Relaxed structures from a DFT study of C on As's site at the As core of the Lomer edge dislocation in GaAs (F-43m)

They can include metastable forms and reference structures, such as a clean host or a free molecule. Learned potentials proposed many of the starting structures, and made any amorphous part.

The defect in the dipole's cell (As279CGa280, charge -1), relaxed in r2SCAN:
560
Lattice="19.9079 -20.1493 -2.0116 19.9108 20.1493 1.9971 0 0 16.0337" pbc="T T T"
Ga 20.4 -6.727 -0.346
As 18.568 -10.677 -0.068
As 22.407 -10.735 -0.072
As 18.435 -5.117 -0.052
Ga 19.949 -17.994 -0.007
As 22.04 -16.556 -0.01
As 18.075 -16.501 -0.01
Ga 20.435 -12.213 -0.003
Ga 24.38 -12.228 -0.036
Ga 16.589 -12.086 -0.033
Ga 12.643 -11.97 -0.007
As 26.488 -10.872 -0.014
As 10.621 -10.672 -0.005
As 14.648 -10.669 -0.007
Ga 8.639 -6.675 -0.004
Ga 12.61 -6.675 -0.008
Ga 16.519 -6.56 -0.026
Ga 24.359 -6.464 -0.03
Ga 28.455 -6.378 -0.014
Ga 32.576 -6.376 -0.013
As 10.623 -5.365 -0.006
As 6.731 -5.224 -0.004
As 14.516 -5.229 -0.006
As 22.26 -5.109 -0.049
As 26.349 -4.979 -0.012
As 34.691 -4.974 -0.013
As 30.519 -4.855 -0.013
Ga 9.401 -1.234 -0.004
Ga 11.837 -1.241 -0.004
Ga 5.552 -0.818 -0.002
Ga 15.686 -0.841 -0.008
Ga 19.692 -0.764 -0.018
Ga 1.54 -0.738 -0.001
Ga 23.723 -0.715 -0.011
Ga 37.325 -0.692 -0.014
Ga 27.82 -0.623 -0.01
Ga 33.237 -0.616 -0.012
As 20.473 -7.889 1.902
As 19.554 -19.399 1.996
Ga 18.294 -15.08 1.994
Ga 22.252 -15.126 1.992
As 20.326 -13.659 1.99
As 24.326 -13.705 1.974
As 16.496 -13.485 1.976
Ga 18.553 -9.364 1.981
Ga 22.427 -9.374 1.979
Ga 26.48 -9.385 1.991
Ga 30.515 -9.399 1.992
Ga 10.621 -9.33 2
Ga 14.641 -9.324 1.997
As 8.609 -8.017 2.001
As 12.629 -8.016 1.998
As 16.593 -7.933 1.987
As 24.447 -7.93 1.982
As 28.503 -7.875 1.992
Ga 10.621 -4.03 1.998
Ga 6.849 -3.861 2
Ga 14.395 -3.87 1.996
Ga 18.196 -3.69 1.951
Ga 22.101 -3.661 1.957
Ga 26.212 -3.528 1.989
Ga 34.829 -3.517 1.991
Ga 30.521 -3.361 1.992
As 8.796 -2.511 1.999
As 12.448 -2.516 2
As 5.123 -2.213 2.002
As 16.141 -2.245 1.983
As 20.049 -2.169 1.986
As 24.031 -2.159 1.978
As 36.992 -2.114 1.99
As 28.218 -2.028 1.993
As 32.828 -2.02 1.991
Ga 8.176 1.918 2.001
Ga 13.052 1.903 1.998
Ga 4.047 2.107 2.002
Ga 17.18 2.088 1.994
Ga 21.19 2.133 1.994
Ga 25.128 2.196 1.995
Ga 35.929 2.216 1.989
Ga 28.796 2.68 1.994
Ga 32.265 2.689 1.992
As 10.612 3.108 2
As 6.232 3.477 2
As 14.992 3.464 1.998
As 19.097 3.577 1.997
As 23.066 3.628 1.996
As 26.769 3.925 1.995
As 34.287 3.943 1.991
As 30.526 4.28 1.993
Ga 8.579 7.729 1.998
Ga 12.623 7.72 1.999
Ga 16.706 7.864 1.998
Ga 20.702 7.896 1.997
Ga 24.599 8.004 1.996
Ga 28.516 8.171 1.994
As 10.604 9.246 1.999
As 14.625 9.265 1.999
As 18.687 9.334 1.998
As 22.611 9.393 1.996
As 26.506 9.469 1.995
Ga 24.648 13.587 1.995
Ga 16.763 13.682 1.998
Ga 20.775 13.674 1.997
As 18.823 15.123 1.997
As 22.788 15.112 1.996
Ga 19.949 -17.994 3.999
As 22.042 -16.556 3.996
As 18.073 -16.502 3.998
Ga 24.421 -12.276 3.996
Ga 20.439 -12.245 4
Ga 16.554 -12.133 3.998
Ga 12.636 -11.973 4.003
As 26.505 -10.88 3.995
As 22.448 -10.806 3.996
As 10.616 -10.673 4.004
As 14.642 -10.674 4.001
As 18.536 -10.745 3.998
Ga 8.635 -6.674 4.005
Ga 12.601 -6.675 4.003
Ga 16.502 -6.575 3.994
Ga 20.369 -6.5 3.951
Ga 24.373 -6.483 3.989
Ga 28.463 -6.379 3.996
Ga 32.58 -6.377 3.996
As 10.617 -5.361 4.005
As 6.729 -5.222 4.005
As 14.509 -5.229 4.002
As 18.363 -5.053 3.992
As 22.314 -5.045 3.993
As 26.352 -4.981 3.996
As 34.693 -4.973 3.996
As 30.523 -4.854 3.997
Ga 9.403 -1.234 4.003
Ga 11.839 -1.242 4.003
Ga 5.553 -0.818 4.006
Ga 15.696 -0.85 3.99
Ga 19.692 -0.767 3.994
Ga 1.54 -0.737 4.007
Ga 23.717 -0.732 3.987
Ga 37.325 -0.692 3.994
Ga 27.818 -0.626 3.997
Ga 33.237 -0.616 3.996
As 7.749 0.532 4.005
As 13.494 0.519 3.999
As 3.676 0.699 4.007
As 17.559 0.683 3.998
As 21.583 0.728 3.996
As 25.611 0.794 3.994
As 35.432 0.825 3.993
As 29.285 1.34 3.997
As 31.774 1.349 3.996
Ga 10.607 4.635 4.003
Ga 6.382 4.933 3.997
Ga 14.827 4.906 4.002
Ga 18.883 5 4.002
Ga 22.851 5.044 4.001
Ga 26.681 5.298 4
Ga 34.393 5.331 3.986
Ga 30.533 5.582 3.996
As 8.571 6.221 4.002
As 12.646 6.213 4.003
As 16.793 6.408 4.002
As 20.813 6.47 4.001
As 24.665 6.624 4
As 28.517 6.834 3.998
As 32.541 6.844 3.994
Ga 14.638 10.756 4.003
Ga 18.687 10.781 4.002
Ga 22.613 10.789 4
Ga 26.518 10.816 3.999
As 16.677 12.22 4.003
As 20.671 12.249 4.001
As 24.565 12.217 3.999
As 12.626 12.275 4.003
Ga 22.983 16.527 4
Ga 19.012 16.557 4.002
As 21.094 18.004 4.001
As 19.555 -19.396 6.006
Ga 18.293 -15.088 6.005
Ga 22.255 -15.135 6.004
As 20.327 -13.668 6.005
As 24.342 -13.731 6.003
As 16.48 -13.509 6.007
Ga 18.536 -9.359 6.006
Ga 22.445 -9.367 6.003
Ga 26.492 -9.394 6.002
Ga 30.52 -9.401 6.001
Ga 10.618 -9.331 6.009
Ga 14.632 -9.332 6.007
As 8.607 -8.016 6.01
As 12.626 -8.016 6.008
As 16.581 -7.933 6.007
As 20.47 -7.894 6.005
As 24.459 -7.932 6.003
As 28.507 -7.876 6.002
Ga 10.617 -4.028 6.009
Ga 6.847 -3.859 6.01
Ga 14.391 -3.872 6.008
Ga 18.169 -3.649 6.005
Ga 22.125 -3.621 6.004
Ga 26.217 -3.53 6.002
Ga 34.83 -3.516 6.001
Ga 30.523 -3.36 6.001
As 8.794 -2.507 6.009
As 12.445 -2.516 6.009
As 5.121 -2.211 6.011
As 16.121 -2.229 6.006
As 20.05 -2.162 6.005
As 24.051 -2.136 6.004
As 36.992 -2.112 5.999
As 28.22 -2.027 6.002
As 32.828 -2.018 6.001
Ga 8.176 1.92 6.007
Ga 13.059 1.897 6.006
Ga 4.049 2.106 6.01
Ga 17.18 2.084 6.005
Ga 21.191 2.127 6.004
Ga 25.124 2.183 6.004
Ga 35.926 2.216 5.997
Ga 28.796 2.679 6.002
Ga 32.267 2.693 5.997
As 10.614 3.106 6.007
As 6.231 3.481 6.003
As 14.994 3.463 6.007
As 19.097 3.573 6.005
As 23.066 3.623 6.005
As 26.765 3.916 6.002
As 34.29 3.949 5.992
As 30.525 4.281 6
Ga 8.59 7.723 6.008
Ga 12.628 7.718 6.008
Ga 16.708 7.863 6.006
Ga 20.702 7.896 6.005
Ga 24.597 8.003 6.003
Ga 28.513 8.169 6.002
As 10.612 9.244 6.008
As 14.628 9.264 6.007
As 18.688 9.334 6.006
As 22.61 9.393 6.004
As 26.503 9.469 6.003
Ga 24.646 13.587 6.004
Ga 16.764 13.682 6.007
Ga 20.774 13.675 6.006
As 18.824 15.124 6.006
As 22.787 15.113 6.005
Ga 19.949 -17.993 8.012
As 22.042 -16.556 8.012
As 18.073 -16.502 8.013
Ga 24.421 -12.276 8.01
Ga 20.439 -12.245 8.01
Ga 16.554 -12.133 8.015
Ga 12.636 -11.973 8.012
As 26.505 -10.88 8.009
As 22.449 -10.806 8.01
As 10.615 -10.674 8.013
As 14.642 -10.674 8.013
As 18.536 -10.745 8.014
Ga 8.635 -6.674 8.014
Ga 12.601 -6.675 8.013
Ga 16.503 -6.575 8.02
Ga 24.374 -6.483 8.016
Ga 28.463 -6.38 8.007
Ga 32.58 -6.377 8.005
As 10.617 -5.362 8.013
As 6.729 -5.222 8.014
As 14.509 -5.229 8.014
As 18.363 -5.053 8.019
As 22.315 -5.045 8.016
As 26.352 -4.981 8.009
As 34.693 -4.973 8.005
As 30.523 -4.854 8.006
Ga 9.401 -1.23 8.014
Ga 11.838 -1.24 8.014
Ga 5.552 -0.816 8.015
Ga 15.696 -0.849 8.022
Ga 19.692 -0.767 8.016
Ga 1.54 -0.735 8.016
Ga 23.718 -0.732 8.02
Ga 37.325 -0.69 8.003
Ga 27.821 -0.624 8.008
Ga 33.236 -0.614 8.005
As 7.747 0.538 8.015
As 13.494 0.52 8.015
As 3.676 0.701 8.016
As 17.559 0.684 8.012
As 21.583 0.728 8.012
As 25.612 0.795 8.014
As 35.431 0.828 8.003
As 29.289 1.342 8.007
As 31.78 1.355 8.005
Ga 10.61 4.633 8.012
Ga 6.395 4.917 8.014
Ga 14.829 4.906 8.011
Ga 18.883 5 8.009
Ga 22.85 5.043 8.008
Ga 26.679 5.297 8.004
Ga 34.379 5.314 8.004
Ga 30.53 5.581 8.005
As 8.577 6.217 8.013
As 12.649 6.212 8.012
As 16.794 6.408 8.01
As 20.813 6.47 8.009
As 24.664 6.623 8.006
As 28.514 6.832 8.005
As 32.538 6.841 8.005
Ga 14.64 10.756 8.012
Ga 18.687 10.781 8.011
Ga 22.613 10.788 8.008
Ga 26.517 10.816 8.007
As 16.677 12.22 8.011
As 20.671 12.249 8.01
As 24.565 12.217 8.008
As 12.628 12.275 8.012
Ga 22.983 16.528 8.009
Ga 19.012 16.558 8.011
As 21.094 18.005 8.01
Ga 20.369 -6.5 8.058
As 19.555 -19.399 10.014
Ga 18.294 -15.08 10.017
Ga 22.252 -15.126 10.017
As 20.326 -13.659 10.019
As 24.326 -13.704 10.033
As 16.496 -13.485 10.038
Ga 18.553 -9.365 10.03
Ga 22.428 -9.374 10.027
Ga 26.48 -9.385 10.013
Ga 30.516 -9.399 10.01
Ga 10.621 -9.33 10.017
Ga 14.641 -9.324 10.017
As 8.609 -8.017 10.018
As 12.629 -8.017 10.017
As 16.593 -7.933 10.027
As 24.447 -7.93 10.023
As 28.504 -7.875 10.012
Ga 10.621 -4.029 10.018
Ga 6.849 -3.86 10.018
Ga 14.395 -3.869 10.02
Ga 26.212 -3.528 10.015
Ga 34.829 -3.516 10.009
Ga 30.521 -3.361 10.011
As 8.796 -2.509 10.017
As 12.447 -2.515 10.018
As 5.122 -2.211 10.02
As 16.141 -2.244 10.03
As 20.049 -2.169 10.024
As 24.032 -2.159 10.029
As 36.992 -2.113 10.007
As 28.218 -2.028 10.011
As 32.827 -2.019 10.009
Ga 8.174 1.921 10.022
Ga 13.052 1.903 10.016
Ga 4.049 2.107 10.022
Ga 17.18 2.088 10.016
Ga 21.191 2.133 10.015
Ga 25.129 2.196 10.013
Ga 35.926 2.217 10.009
Ga 28.797 2.681 10.01
Ga 32.268 2.694 10.013
As 10.612 3.109 10.018
As 6.231 3.482 10.025
As 14.992 3.464 10.016
As 19.097 3.577 10.014
As 23.066 3.628 10.013
As 26.77 3.925 10.01
As 34.291 3.949 10.017
As 30.527 4.282 10.011
Ga 8.59 7.723 10.018
Ga 12.628 7.718 10.016
Ga 16.708 7.863 10.015
Ga 20.702 7.895 10.013
Ga 24.598 8.003 10.011
Ga 28.512 8.168 10.01
As 10.612 9.244 10.017
As 14.628 9.264 10.016
As 18.688 9.334 10.015
As 22.61 9.392 10.012
As 26.503 9.468 10.011
Ga 24.646 13.587 10.012
Ga 16.764 13.682 10.016
Ga 20.774 13.675 10.014
As 18.824 15.124 10.014
As 22.787 15.113 10.013
As 20.474 -7.889 10.107
Ga 18.196 -3.689 10.059
Ga 22.101 -3.66 10.051
Ga 19.949 -17.994 12.018
As 22.04 -16.556 12.019
As 18.075 -16.501 12.02
Ga 20.435 -12.213 12.013
Ga 24.38 -12.228 12.043
Ga 16.589 -12.087 12.047
Ga 12.643 -11.97 12.023
As 26.488 -10.872 12.018
As 10.621 -10.672 12.022
As 14.649 -10.669 12.021
Ga 8.639 -6.674 12.023
Ga 12.61 -6.675 12.023
Ga 16.519 -6.56 12.04
Ga 24.359 -6.464 12.035
Ga 28.455 -6.378 12.017
Ga 32.576 -6.376 12.014
As 10.622 -5.364 12.022
As 6.731 -5.223 12.022
As 14.515 -5.229 12.021
As 26.349 -4.979 12.017
As 34.691 -4.974 12.013
As 30.519 -4.855 12.015
Ga 9.401 -1.233 12.022
Ga 11.837 -1.24 12.022
Ga 5.552 -0.817 12.024
Ga 15.686 -0.841 12.02
Ga 19.693 -0.764 12.028
Ga 1.54 -0.737 12.025
Ga 23.724 -0.715 12.018
Ga 37.325 -0.692 12.012
Ga 27.82 -0.623 12.015
Ga 33.237 -0.615 12.013
As 7.748 0.533 12.024
As 13.487 0.524 12.02
As 3.676 0.699 12.026
As 17.556 0.686 12.019
As 21.583 0.733 12.019
As 25.619 0.806 12.016
As 35.432 0.825 12.012
As 29.286 1.343 12.014
As 31.775 1.35 12.014
Ga 10.606 4.636 12.023
Ga 6.382 4.933 12.032
Ga 14.826 4.907 12.02
Ga 18.883 5.002 12.019
Ga 22.851 5.047 12.017
Ga 26.682 5.301 12.015
Ga 34.393 5.331 12.023
Ga 30.533 5.582 12.015
As 8.571 6.221 12.025
As 12.646 6.214 12.021
As 16.792 6.409 12.02
As 20.813 6.472 12.018
As 24.666 6.626 12.016
As 28.518 6.835 12.016
As 32.541 6.844 12.016
Ga 14.638 10.756 12.02
Ga 18.687 10.781 12.019
Ga 22.613 10.788 12.016
Ga 26.518 10.815 12.016
As 16.677 12.22 12.02
As 20.671 12.249 12.018
As 24.565 12.216 12.016
As 12.626 12.275 12.021
Ga 22.983 16.528 12.018
Ga 19.012 16.557 12.019
As 21.094 18.005 12.017
As 18.568 -10.677 12.08
As 22.406 -10.735 12.079
As 18.435 -5.117 12.062
As 22.26 -5.109 12.058
Ga 20.4 -6.728 12.354
As 19.555 -19.399 14.022
Ga 18.302 -15.077 14.022
Ga 22.244 -15.124 14.021
As 24.33 -13.72 14.02
As 20.326 -13.648 14.021
As 16.486 -13.502 14.024
Ga 26.417 -9.381 14.019
Ga 30.492 -9.397 14.018
Ga 10.644 -9.326 14.026
Ga 14.695 -9.323 14.024
Ga 18.83 -9.12 14.022
Ga 22.112 -9.117 14.02
As 8.623 -8.019 14.026
As 12.666 -8.021 14.024
As 16.667 -7.944 14.023
C 20.455 -7.913 14.021
As 24.353 -7.934 14.019
As 28.466 -7.877 14.018
Ga 10.618 -4.029 14.025
Ga 6.848 -3.86 14.026
Ga 14.392 -3.867 14.024
Ga 18.161 -3.673 14.022
Ga 22.138 -3.629 14.021
Ga 26.218 -3.524 14.019
Ga 34.83 -3.517 14.017
Ga 30.523 -3.359 14.018
As 8.794 -2.51 14.025
As 12.444 -2.515 14.026
As 5.122 -2.212 14.028
As 16.124 -2.226 14.023
As 20.045 -2.174 14.022
As 24.053 -2.13 14.02
As 36.992 -2.114 14.016
As 28.222 -2.025 14.019
As 32.829 -2.019 14.017
Ga 8.175 1.918 14.027
Ga 13.051 1.904 14.024
Ga 4.047 2.107 14.03
Ga 17.178 2.089 14.022
Ga 21.191 2.136 14.021
Ga 25.128 2.195 14.021
Ga 35.929 2.216 14.017
Ga 28.796 2.68 14.019
Ga 32.266 2.69 14.018
As 10.611 3.108 14.026
As 6.232 3.477 14.029
As 14.991 3.465 14.024
As 19.096 3.578 14.023
As 23.067 3.63 14.022
As 26.769 3.925 14.02
As 34.288 3.944 14.019
As 30.527 4.28 14.019
Ga 8.579 7.729 14.029
Ga 12.623 7.72 14.026
Ga 16.706 7.864 14.024
Ga 20.702 7.897 14.022
Ga 24.599 8.005 14.021
Ga 28.516 8.172 14.021
As 10.603 9.246 14.026
As 14.624 9.265 14.024
As 18.687 9.335 14.023
As 22.611 9.393 14.021
As 26.506 9.469 14.02
Ga 24.648 13.587 14.02
Ga 16.763 13.682 14.024
Ga 20.775 13.674 14.022
As 18.823 15.123 14.023
As 22.788 15.112 14.021
As 7.748 0.533 16.031
As 13.488 0.524 16.028
As 3.675 0.698 16.033
As 17.556 0.686 16.025
As 21.583 0.733 16.024
As 25.618 0.805 16.026
As 35.432 0.825 16.02
As 29.286 1.342 16.023
As 31.775 1.35 16.022
Ga 10.606 4.636 16.03
Ga 6.386 4.926 16.031
Ga 14.826 4.907 16.028
Ga 18.882 5.002 16.026
Ga 22.85 5.047 16.026
Ga 26.681 5.3 16.024
Ga 34.385 5.321 16.021
Ga 30.531 5.581 16.023
As 8.571 6.22 16.03
As 12.645 6.214 16.029
As 16.792 6.409 16.028
As 20.812 6.472 16.026
As 24.665 6.625 16.025
As 28.517 6.835 16.024
As 32.539 6.842 16.022
Ga 14.63 10.757 16.029
Ga 18.685 10.782 16.027
Ga 22.616 10.789 16.025
Ga 26.526 10.817 16.024
As 16.672 12.219 16.028
As 20.672 12.248 16.026
As 24.57 12.215 16.024
As 12.612 12.274 16.029
Ga 22.983 16.527 16.026
Ga 19.012 16.557 16.027
As 21.094 18.004 16.026
